Relaxed point defects in SiC (F-43m)

Each is one defect in a periodic cell, named by the atoms that it adds and removes. Nearby atoms may have rearranged, and its site needn't be the most stable one. Unless it was free, the lattice is the bulk crystal's, which may come from another functional.

Sc in place of one Si atom (C36ScSi35, atomic moments summing to 0.6 μB), loosely relaxed in r2SCAN:
72
Lattice="0 -4.3563 8.7127 8.7127 0 4.3563 -4.3563 8.7127 0" pbc="T T T"
C -1.084 3.264 1.092
C 1.244 1.223 1.24
Si 2.211 0 2.207
Si 0.017 2.2 2.207
Si -2.18 4.356 2.181
Si 2.185 4.366 2.19
Si 0 6.527 2.18
C 1.096 -1.094 3.267
C -1.085 1.092 3.258
C 3.299 1.091 3.298
C 1.104 3.291 3.292
C -1.088 5.44 3.269
C 3.266 5.456 3.275
C 1.089 7.616 3.273
Si 0.01 0.009 4.339
Si 4.371 -0.006 4.371
Si -2.173 2.174 4.35
Si 2.19 2.18 4.365
Si 6.498 2.215 4.358
Si 0 4.353 4.361
Si 4.347 4.374 4.366
Si -2.176 6.529 4.356
Si 2.165 6.519 4.385
C 3.272 -1.096 5.447
C 1.098 1.084 5.441
C -1.072 3.254 5.422
C -3.265 5.435 5.444
C 5.451 1.091 5.453
C 3.27 3.273 5.454
C 1.068 5.424 5.455
C 5.448 5.446 5.451
C 3.166 7.519 5.557
Si 0.002 -2.147 6.489
Si 2.186 -0.005 6.53
Si 0.003 2.166 6.529
Si 4.357 2.179 6.54
Si -2.163 4.327 6.517
Si 2.174 4.351 6.544
Si -0.004 6.525 6.537
Si 6.524 -0.02 6.552
Si 4.342 6.518 6.551
C -3.158 3.156 7.52
C 1.099 -1.101 7.621
C 5.418 -1.092 7.634
C -1.063 1.06 7.623
C 3.265 1.089 7.622
C 1.083 3.257 7.624
C 5.447 3.264 7.625
C -1.096 5.438 7.621
C 3.268 5.419 7.649
Sc -0.016 -4.289 8.693
Si 2.211 -2.161 8.724
Si 6.527 -2.183 8.701
Si 0.013 -0.013 8.712
Si 4.357 0.001 8.71
Si -2.164 2.157 8.697
Si 2.175 2.17 8.714
Si -0.016 4.341 8.703
Si 4.354 4.34 8.723
C 5.411 -3.26 9.775
C 3.285 -1.056 9.811
C 7.614 -1.063 9.765
C 1.09 1.083 9.806
C 5.446 1.078 9.774
C -1.09 3.257 9.803
C 3.263 3.255 9.807
Si 4.351 -2.171 10.894
Si 6.536 0.012 10.879
Si 4.375 2.161 10.882
Si 2.137 4.345 10.856
C 7.44 -3.094 11.795
C 5.421 -1.051 11.97
